Relaxed point defects in Ni3N (P6322)

Each is one defect in a periodic cell, named by the atoms that it adds and removes. Nearby atoms may have rearranged, and its site needn't be the most stable one. Unless it was free, the lattice is the bulk crystal's, which may come from another functional.

One N vacancy (N23Ni72), relaxed in r2SCAN:
95
Lattice="9.1473 0 -4.2379 -4.5737 7.9218 -4.2379 4.5737 7.9218 4.2379" pbc="T T T"
Ni 3.111 7.955 -6.397
Ni 5.302 9.281 -6.367
Ni 5.328 6.62 -6.349
N 4.572 5.28 -5.297
N 2.316 9.266 -5.33
N 6.825 9.256 -5.33
Ni 1.527 7.933 -4.253
Ni 8.374 9.238 -4.253
Ni 8.419 1.359 -4.228
Ni 6.158 2.677 -4.198
Ni 8.402 3.912 -4.228
Ni 3.804 3.954 -4.239
Ni 1.533 5.268 -4.237
Ni 6.11 5.265 -4.246
Ni -0.754 6.625 -4.237
Ni 3.817 6.622 -4.239
Ni 8.402 6.605 -4.238
Ni 6.083 7.924 -4.235
Ni -3.111 7.955 -4.198
Ni -0.768 9.225 -4.238
Ni 3.833 9.234 -4.247
Ni 1.534 10.575 -4.235
Ni 6.094 10.586 -4.247
Ni 3.793 11.868 -4.247
Ni 8.364 11.877 -4.239
Ni 6.104 13.188 -4.235
Ni 8.393 14.542 -4.246
N 4.582 2.637 -3.175
N -2.288 6.61 -3.175
N 2.279 6.606 -3.178
N 6.868 6.596 -3.182
N -0.008 10.559 -3.182
N 4.574 10.562 -3.169
N 9.147 10.553 -3.178
N 6.861 14.532 -3.182
Ni 7.621 5.211 -2.159
Ni -1.584 10.599 -2.159
Ni 5.341 1.303 -2.119
Ni 3.039 2.653 -2.122
Ni 7.673 2.65 -2.129
Ni 0.78 3.946 -2.11
Ni 9.893 3.912 -2.129
Ni 5.356 3.958 -2.111
Ni -1.531 5.267 -2.122
Ni 3.034 5.266 -2.118
Ni 0.753 6.594 -2.104
Ni 5.338 6.611 -2.118
Ni 9.892 6.605 -2.119
Ni -1.512 7.935 -2.119
Ni 3.065 7.921 -2.12
Ni 7.648 7.917 -2.12
Ni 0.746 9.223 -2.12
Ni 5.332 9.223 -2.119
Ni 9.921 9.238 -2.104
Ni 3.034 10.575 -2.119
Ni 7.615 10.577 -2.12
Ni 0.769 11.876 -2.118
Ni 5.355 11.889 -2.119
Ni 9.93 11.877 -2.118
Ni 3.04 13.189 -2.12
Ni 7.613 13.2 -2.118
Ni 5.328 14.547 -2.12
N 9.153 5.244 -1.092
N 4.574 5.283 -1.059
N 2.279 9.238 -1.059
N 6.868 9.238 -1.059
N 0.002 13.202 -1.059
N 4.574 13.212 -1.059
N 2.257 1.344 -1.027
N -0.006 5.244 -1.027
N 11.47 9.256 -1.027
Ni 1.474 2.65 0.01
Ni 3.791 3.958 -0.008
Ni 1.526 5.211 0.04
Ni 6.113 5.266 -0.001
Ni 3.809 6.611 -0.001
Ni 8.394 6.594 -0.015
Ni 1.5 7.917 0.001
Ni 6.082 7.921 0.001
Ni 10.66 7.935 0
Ni 3.815 9.223 0
Ni 8.401 9.223 0.001
Ni 1.532 10.577 0.001
Ni 6.113 10.575 0
Ni 3.793 11.889 0
Ni 1.534 13.2 -0.001
N 2.28 6.596 1.063
N 6.869 6.606 1.059
N 4.574 10.562 1.05
Ni 3.037 5.265 2.127
Ni 5.33 6.622 2.12
Ni 3.065 7.924 2.116
Ni 7.621 7.933 2.134
Ni 5.314 9.234 2.128
Ni 3.053 10.586 2.128

O in place of one N atom (N23Ni72O), relaxed in r2SCAN:
96
Lattice="9.1473 0 -4.2379 -4.5737 7.9218 -4.2379 4.5737 7.9218 4.2379" pbc="T T T"
Ni 5.327 6.614 -6.358
Ni 3.069 7.934 -6.36
Ni 5.353 9.185 -6.313
N 4.574 5.281 -5.297
N 2.272 9.237 -5.286
N 6.872 9.231 -5.286
Ni 8.368 1.263 -4.281
Ni 8.344 4.004 -4.281
Ni 6.119 2.651 -4.235
Ni 3.794 3.96 -4.24
Ni 1.536 5.263 -4.239
Ni 6.105 5.267 -4.236
Ni -0.752 6.616 -4.239
Ni 3.823 6.62 -4.239
Ni 8.396 6.625 -4.236
Ni -3.069 7.934 -4.235
Ni 1.501 7.917 -4.236
Ni 6.081 7.912 -4.234
Ni -0.747 9.221 -4.236
Ni 3.815 9.227 -4.24
Ni 8.401 9.224 -4.236
Ni 1.525 10.582 -4.234
Ni 6.11 10.573 -4.24
Ni 3.797 11.887 -4.24
Ni 8.363 11.883 -4.239
Ni 6.115 13.193 -4.234
Ni 8.394 14.536 -4.236
N 4.577 2.639 -3.185
O 9.147 2.641 -3.178
N -2.287 6.605 -3.185
N 2.291 6.599 -3.178
N 6.863 6.6 -3.172
N -0.003 10.561 -3.172
N 4.574 10.562 -3.182
N 9.147 10.567 -3.178
N 6.861 14.527 -3.172
Ni 5.321 1.299 -2.121
Ni 3.048 2.66 -2.122
Ni 7.565 2.654 -2.075
Ni 0.777 3.966 -2.117
Ni 5.351 3.962 -2.121
Ni 9.95 4.004 -2.075
Ni -1.541 5.271 -2.122
Ni 3.039 5.262 -2.118
Ni 7.624 5.258 -2.122
Ni 0.755 6.624 -2.121
Ni 5.328 6.617 -2.117
Ni 9.899 6.625 -2.121
Ni -1.499 7.919 -2.121
Ni 3.07 7.921 -2.118
Ni 7.641 7.923 -2.117
Ni 0.754 9.226 -2.117
Ni 5.326 9.226 -2.121
Ni 9.893 9.224 -2.121
Ni -1.545 10.573 -2.122
Ni 3.04 10.579 -2.121
Ni 7.613 10.581 -2.118
Ni 0.78 11.882 -2.117
Ni 5.355 11.882 -2.121
Ni 9.931 11.883 -2.118
Ni 3.038 13.185 -2.118
Ni 7.613 13.188 -2.117
Ni 5.326 14.538 -2.117
N 2.302 1.316 -1.071
N -0.003 5.297 -1.071
N 4.574 5.281 -1.059
N 2.29 9.244 -1.059
N 6.858 9.244 -1.059
N 11.422 9.231 -1.071
N 0 13.203 -1.059
N 4.574 13.2 -1.059
N 9.151 5.297 -1.048
Ni 1.582 2.654 -0.044
Ni 3.796 3.962 0.002
Ni 1.524 5.258 0.003
Ni 6.109 5.262 -0.001
Ni 3.819 6.617 -0.002
Ni 8.392 6.624 0.002
Ni 1.507 7.923 -0.001
Ni 6.077 7.921 -0.001
Ni 10.646 7.919 0.002
Ni 3.821 9.226 0.002
Ni 8.393 9.226 -0.001
Ni 1.535 10.581 -0.001
Ni 6.107 10.579 0.002
Ni 3.793 11.882 0.002
Ni 1.534 13.188 -0.002
N 2.284 6.6 1.053
N 6.857 6.599 1.059
N 4.574 10.562 1.063
Ni 3.042 5.267 2.117
Ni 5.325 6.62 2.12
Ni 3.067 7.912 2.116
Ni 7.646 7.917 2.117
Ni 5.333 9.227 2.121
Ni 3.038 10.573 2.121

One interstitial H atom (HN12Ni36), relaxed in r2SCAN with the lattice free:
49
Lattice="-6.8773 -3.9706 0 6.8773 -3.9706 0 0 0 8.4715" pbc="T T T"
N -4.547 -5.314 1.032
N 0.003 -5.254 1.032
H -6.874 -3.971 1.032
N -2.324 -1.344 1.032
Ni 0.757 -6.616 2.093
Ni -1.532 -5.278 2.093
Ni 3.04 -5.279 2.096
Ni -3.801 -3.973 2.093
Ni 0.79 -3.961 2.096
Ni 5.355 -3.98 2.093
Ni -1.536 -2.661 2.093
Ni 3.056 -2.672 2.096
Ni 0.774 -1.316 2.093
N -2.289 -6.611 3.159
N -4.576 -2.651 3.159
N -0.003 -2.65 3.159
Ni -0.753 -6.633 4.21
Ni -3.045 -5.276 4.212
Ni 1.539 -5.281 4.209
Ni -5.364 -3.97 4.21
Ni -0.782 -3.972 4.212
Ni 3.808 -3.971 4.209
Ni -3.042 -2.665 4.212
Ni 1.539 -2.661 4.209
Ni -0.752 -1.309 4.21
N -4.582 -5.294 5.268
N 0.003 -5.295 5.268
N -2.289 -1.324 5.268
Ni 0.759 -6.633 6.325
Ni -1.533 -5.281 6.327
Ni 3.05 -5.276 6.324
Ni -3.802 -3.971 6.327
Ni 0.788 -3.972 6.324
Ni 5.369 -3.97 6.325
Ni -1.534 -2.661 6.327
Ni 3.048 -2.665 6.324
Ni 0.758 -1.309 6.325
N 2.295 -6.611 7.376
N 0.009 -2.65 7.376
N 4.582 -2.651 7.376
Ni -0.751 -6.616 8.443
Ni -3.034 -5.279 8.44
Ni 1.538 -5.278 8.443
Ni -5.349 -3.98 8.443
Ni -0.785 -3.961 8.44
Ni 3.806 -3.973 8.443
Ni -3.05 -2.672 8.44
Ni 1.542 -2.661 8.443
Ni -0.768 -1.316 8.443

One interstitial B atom (BN16Ni48), relaxed in r2SCAN with the lattice free:
65
Lattice="-4.6072 -7.9804 -0.0002 -9.2148 0.0002 0.0002 -2.3037 3.99 -8.4645" pbc="T T T"
Ni -12.283 -2.692 -8.46
Ni -7.706 -0.014 -8.46
Ni -12.282 2.662 -8.462
N -11.414 -1.407 -7.405
N -7.028 -1.409 -7.405
B -4.614 -0.015 -7.405
N -9.223 2.644 -7.405
N -4.612 2.772 -7.405
Ni -6.159 -2.694 -6.351
Ni -6.159 2.662 -6.35
Ni -13.05 -4.014 -6.341
Ni -8.412 -3.97 -6.326
Ni -10.746 -2.728 -6.327
Ni -12.994 -1.379 -6.336
Ni -8.506 -1.329 -6.328
Ni -6.211 -0.054 -6.336
Ni -10.737 -0.013 -6.348
Ni -8.467 1.31 -6.34
Ni -3.849 1.387 -6.335
Ni -10.756 2.658 -6.339
N -4.628 -2.707 -5.272
N -6.937 1.345 -5.271
N -2.276 1.318 -5.266
N -9.223 -2.676 -5.243
Ni -12.286 -5.303 -4.219
Ni -7.679 -5.324 -4.225
Ni -10.009 -4.011 -4.217
Ni -5.408 -4.017 -4.223
Ni -12.289 -2.69 -4.224
Ni -7.673 -2.687 -4.223
Ni -9.988 -1.329 -4.221
Ni -5.368 -1.343 -4.238
Ni -7.699 -0.01 -4.23
Ni -3.087 -0.008 -4.233
Ni -9.964 1.298 -4.219
Ni -5.387 1.305 -4.237
N -13.822 -5.332 -3.163
N -9.226 -5.338 -3.173
N -11.532 -1.349 -3.173
N -6.912 -1.341 -3.182
Ni -13.063 -6.679 -2.116
Ni -8.468 -6.68 -2.129
Ni -10.768 -5.335 -2.109
Ni -6.154 -5.318 -2.123
Ni -8.441 -4.005 -2.121
Ni -3.837 -3.994 -2.107
Ni -10.755 -2.686 -2.113
Ni -6.173 -2.692 -2.123
Ni -8.456 -1.314 -2.126
Ni -3.857 -1.334 -2.121
Ni -6.119 -0.025 -2.127
Ni -1.528 -0.023 -2.125
N -11.509 -6.697 -1.074
N -6.919 -6.667 -1.103
N -4.648 -2.671 -1.074
N -9.202 -2.647 -1.08
Ni -7.726 -7.959 -0.019
Ni -5.394 -6.719 -0.018
Ni -3.142 -5.369 -0.01
Ni -7.634 -5.317 -0.02
Ni -9.929 -4.043 -0.011
Ni -7.674 -2.68 -0.006
Ni -3.074 -2.601 -0.01
Ni -5.385 -1.331 -0.005
Ni -7.697 -0.024 -0.006

One interstitial Zn atom (N16Ni48Zn), relaxed in r2SCAN with the lattice free:
65
Lattice="-4.6306 -8.0243 -0.0014 -9.2646 0.002 0.0014 -2.3157 4.0109 -8.5226" pbc="T T T"
Ni -12.401 -2.683 -8.505
Ni -7.7 0.02 -8.504
Ni -12.348 2.617 -8.505
N -11.453 -1.429 -7.455
N -7.08 -1.426 -7.456
Zn -4.616 -0.003 -7.456
N -9.274 2.658 -7.455
N -4.639 2.812 -7.457
Ni -13.111 -4.074 -6.373
Ni -8.437 -3.932 -6.39
Ni -10.768 -2.793 -6.385
Ni -6.138 -2.686 -6.409
Ni -8.603 -1.348 -6.387
Ni -10.847 0.016 -6.406
Ni -8.547 1.327 -6.374
Ni -6.198 2.619 -6.406
Ni -10.788 2.696 -6.373
Ni -12.865 -1.561 -6.215
Ni -6.481 -0.131 -6.232
Ni -3.83 1.665 -6.203
N -4.63 -2.757 -5.282
N -9.274 -2.691 -5.273
N -7.01 1.351 -5.283
N -2.273 1.356 -5.279
Ni -10.044 -4.049 -4.259
Ni -7.7 -2.676 -4.281
Ni -5.393 -1.36 -4.29
Ni -10.069 -1.347 -4.259
Ni -3.092 0.01 -4.265
Ni -5.435 1.316 -4.261
Ni -12.356 -5.337 -4.229
Ni -7.668 -5.324 -4.174
Ni -5.427 -4.046 -4.232
Ni -12.339 -2.768 -4.173
Ni -7.802 -0.004 -4.207
Ni -10.023 1.318 -4.231
N -13.888 -5.36 -3.166
N -9.274 -5.367 -3.195
N -11.603 -1.36 -3.194
N -6.944 -1.341 -3.223
Ni -13.158 -6.771 -2.182
Ni -8.434 -3.997 -2.217
Ni -6.206 -2.695 -2.159
Ni -8.494 -1.332 -2.156
Ni -3.925 -1.296 -2.216
Ni -6.159 -0.026 -2.16
Ni -8.518 -6.693 -2.131
Ni -10.832 -5.381 -2.128
Ni -6.157 -5.349 -2.109
Ni -3.863 -4.009 -2.1
Ni -10.791 -2.699 -2.124
Ni -1.56 -0.04 -2.13
N -11.588 -6.763 -1.106
N -6.957 -6.705 -1.117
N -9.216 -2.663 -1.109
N -4.692 -2.649 -1.108
Ni -3.343 -5.566 -0.158
Ni -9.727 -4.166 -0.186
Ni -3.143 -2.355 -0.174
Ni -7.792 -7.947 -0.005
Ni -5.458 -6.795 -0.004
Ni -7.613 -5.359 0
Ni -7.683 -2.683 -0.014
Ni -5.443 -1.312 -0.016
Ni -7.747 -0.058 -0.013

One interstitial O atom (N16Ni48O, net moment 2.9 μB), relaxed in r2SCAN with the lattice free:
65
Lattice="4.6083 7.9818 0.0003 4.6083 -7.9817 -0.0006 -2.3039 3.9904 -8.4863" pbc="T T T"
Ni 1.495 -0.019 -8.483
Ni 1.552 5.279 -8.483
Ni 1.545 10.656 -8.484
N 2.232 -1.384 -7.425
O 4.601 -0.016 -7.425
N -0.008 2.644 -7.424
N 4.605 2.72 -7.424
N 2.364 6.601 -7.425
Ni 3.046 -2.704 -6.366
Ni 0.744 1.317 -6.355
Ni -1.534 2.66 -6.354
Ni 3.054 2.677 -6.366
Ni 0.77 3.96 -6.357
Ni 5.395 3.999 -6.35
Ni 3.072 5.271 -6.351
Ni 5.335 6.646 -6.351
Ni 3.099 7.965 -6.364
Ni 2.96 -0.031 -6.285
Ni 5.41 1.411 -6.283
Ni 0.831 6.554 -6.283
N 4.574 -2.723 -5.276
N 6.959 1.312 -5.27
N 2.276 1.367 -5.276
N 4.598 5.305 -5.28
Ni 3.799 -4.027 -4.226
Ni 3.848 -1.347 -4.245
Ni 1.507 -0.001 -4.237
Ni 6.132 -0.002 -4.232
Ni -0.741 1.29 -4.219
Ni 3.828 1.309 -4.239
Ni 1.532 2.687 -4.223
Ni 6.16 2.66 -4.226
Ni 3.822 3.971 -4.236
Ni 1.531 5.281 -4.228
Ni 6.145 5.297 -4.245
Ni 3.83 6.648 -4.24
N 2.298 -1.341 -3.202
N -0.002 2.643 -3.161
N 4.606 2.648 -3.181
N 2.289 6.631 -3.181
Ni 5.375 -3.993 -2.118
Ni 3.03 -2.696 -2.137
Ni 0.757 -1.304 -2.144
Ni 5.349 -1.332 -2.134
Ni 3.102 -0.034 -2.14
Ni 7.682 -0.024 -2.122
Ni 0.763 1.288 -2.126
Ni 5.36 1.308 -2.126
Ni 3.058 2.644 -2.123
Ni 7.67 2.656 -2.118
Ni 5.393 3.987 -2.136
Ni 3.074 5.294 -2.13
N 4.548 -2.676 -1.087
N 2.332 1.27 -1.086
N 6.903 1.312 -1.083
N 4.626 5.354 -1.093
Ni 6.101 -2.575 -0.079
Ni 1.463 2.561 -0.078
Ni 3.937 3.962 -0.08
Ni 1.546 -2.675 -0.008
Ni 3.825 -1.33 -0.005
Ni 1.522 -0.032 -0.007
Ni 6.111 0.007 -0.011
Ni 8.433 1.28 -0.012
Ni 6.17 2.656 -0.012

One interstitial F atom (FN16Ni48), relaxed in r2SCAN with the lattice free:
65
Lattice="-4.6053 -7.9791 -0.0007 -9.2128 0.0012 0.0007 -2.3031 3.989 -8.5368" pbc="T T T"
Ni -10.017 -3.96 -8.533
Ni -12.29 -2.698 -8.528
Ni -7.707 -2.724 -8.533
Ni -9.932 -1.343 -8.532
Ni -7.701 0 -8.527
Ni -12.269 2.655 -8.531
N -11.482 -1.365 -7.468
N -6.954 -1.367 -7.469
F -4.606 -0.012 -7.469
N -9.222 2.644 -7.468
N -4.611 2.689 -7.469
Ni -13.045 -4.03 -6.395
Ni -8.422 -3.958 -6.405
Ni -10.731 -2.723 -6.404
Ni -6.143 -2.698 -6.41
Ni -8.505 -1.341 -6.404
Ni -10.736 -0.001 -6.405
Ni -8.48 1.319 -6.394
Ni -10.739 2.669 -6.392
Ni -6.169 2.656 -6.408
Ni -12.868 -1.493 -6.227
Ni -6.37 -0.101 -6.233
Ni -3.812 1.557 -6.223
N -9.222 -2.674 -5.317
N -4.628 -2.72 -5.306
N -2.266 1.318 -5.302
N -6.939 1.353 -5.307
Ni -12.29 -5.307 -4.25
Ni -9.988 -4.019 -4.277
Ni -7.667 -2.67 -4.286
Ni -10.002 -1.337 -4.272
Ni -5.366 -1.349 -4.268
Ni -5.391 1.305 -4.253
Ni -7.631 -5.302 -4.206
Ni -5.404 -4.024 -4.248
Ni -12.279 -2.737 -4.213
Ni -7.745 0.003 -4.228
Ni -3.08 0.005 -4.249
Ni -9.966 1.299 -4.244
N -13.816 -5.337 -3.179
N -9.215 -5.332 -3.2
N -11.538 -1.353 -3.2
N -6.914 -1.335 -3.221
Ni -13.072 -6.725 -2.172
Ni -8.397 -3.975 -2.194
Ni -10.738 -2.686 -2.151
Ni -6.177 -2.686 -2.152
Ni -8.455 -1.318 -2.155
Ni -3.894 -1.304 -2.187
Ni -8.465 -6.658 -2.124
Ni -10.768 -5.338 -2.147
Ni -6.136 -5.322 -2.115
Ni -3.841 -3.99 -2.133
Ni -6.126 -0.029 -2.149
Ni -1.544 -0.032 -2.128
N -11.5 -6.702 -1.093
N -6.916 -6.667 -1.084
N -4.659 -2.665 -1.094
N -9.194 -2.638 -1.097
Ni -3.262 -5.484 -0.167
Ni -9.76 -4.096 -0.176
Ni -3.111 -2.436 -0.173
Ni -7.656 -2.672 -0.007
Ni -5.397 -1.321 -0.005
Ni -7.695 -0.04 -0.005

One interstitial He atom (HeN16Ni48), relaxed in r2SCAN with the lattice free:
65
Lattice="-4.5721 -7.9212 -0.008 -9.1488 0.0026 -0.0055 -2.2935 3.9562 -8.5547" pbc="T T T"
Ni -7.602 -2.659 -8.551
Ni -7.635 0.001 -8.557
Ni -9.912 1.309 -8.551
Ni -5.341 1.312 -8.554
Ni -9.871 -1.301 -8.539
Ni -12.237 -0.003 -8.535
He -13.151 -2.969 -7.493
N -11.461 -1.329 -7.487
N -6.848 -1.323 -7.49
N -4.589 2.65 -7.486
N -9.152 2.671 -7.495
Ni -8.38 -3.948 -6.431
Ni -10.684 -2.637 -6.423
Ni -6.116 -2.634 -6.383
Ni -8.388 -1.303 -6.422
Ni -10.655 0.009 -6.433
Ni -6.069 -0.005 -6.425
Ni -8.379 1.284 -6.442
Ni -3.801 1.355 -6.409
Ni -6.111 2.646 -6.413
Ni -10.689 2.687 -6.447
Ni -12.955 -1.157 -6.301
Ni -12.947 -4.19 -6.117
N -9.15 -2.634 -5.359
N -2.263 1.34 -5.358
N -4.558 -2.626 -5.336
N -6.856 1.302 -5.349
Ni -7.599 -5.245 -4.303
Ni -9.928 -3.958 -4.296
Ni -7.629 -2.655 -4.276
Ni -12.181 -2.635 -4.279
Ni -9.905 -1.301 -4.295
Ni -5.327 -1.307 -4.26
Ni -7.647 -0.012 -4.287
Ni -3.021 0.026 -4.266
Ni -9.885 1.333 -4.294
Ni -5.308 1.297 -4.292
Ni -12.142 -5.331 -4.195
Ni -5.373 -3.937 -4.237
N -13.717 -5.268 -3.204
N -9.139 -5.277 -3.242
N -11.421 -1.308 -3.204
N -6.867 -1.324 -3.213
Ni -12.965 -6.615 -2.15
Ni -8.3 -6.605 -2.241
Ni -10.68 -5.249 -2.169
Ni -8.413 -1.342 -2.177
Ni -6.095 -5.247 -2.133
Ni -8.374 -3.979 -2.134
Ni -3.794 -3.943 -2.143
Ni -10.679 -2.656 -2.148
Ni -6.111 -2.645 -2.129
Ni -3.809 -1.291 -2.135
Ni -6.088 -0.001 -2.15
Ni -1.482 0.001 -2.133
N -11.426 -6.61 -1.086
N -6.835 -6.59 -1.074
N -9.15 -2.661 -1.071
N -4.571 -2.628 -1.072
Ni -9.686 -6.499 -0.309
Ni -7.753 -0.08 -0.131
Ni -7.621 -7.909 -0.016
Ni -3.051 -5.259 -0.035
Ni -5.338 -1.303 -0.006
Ni -0.782 -1.337 -0.015
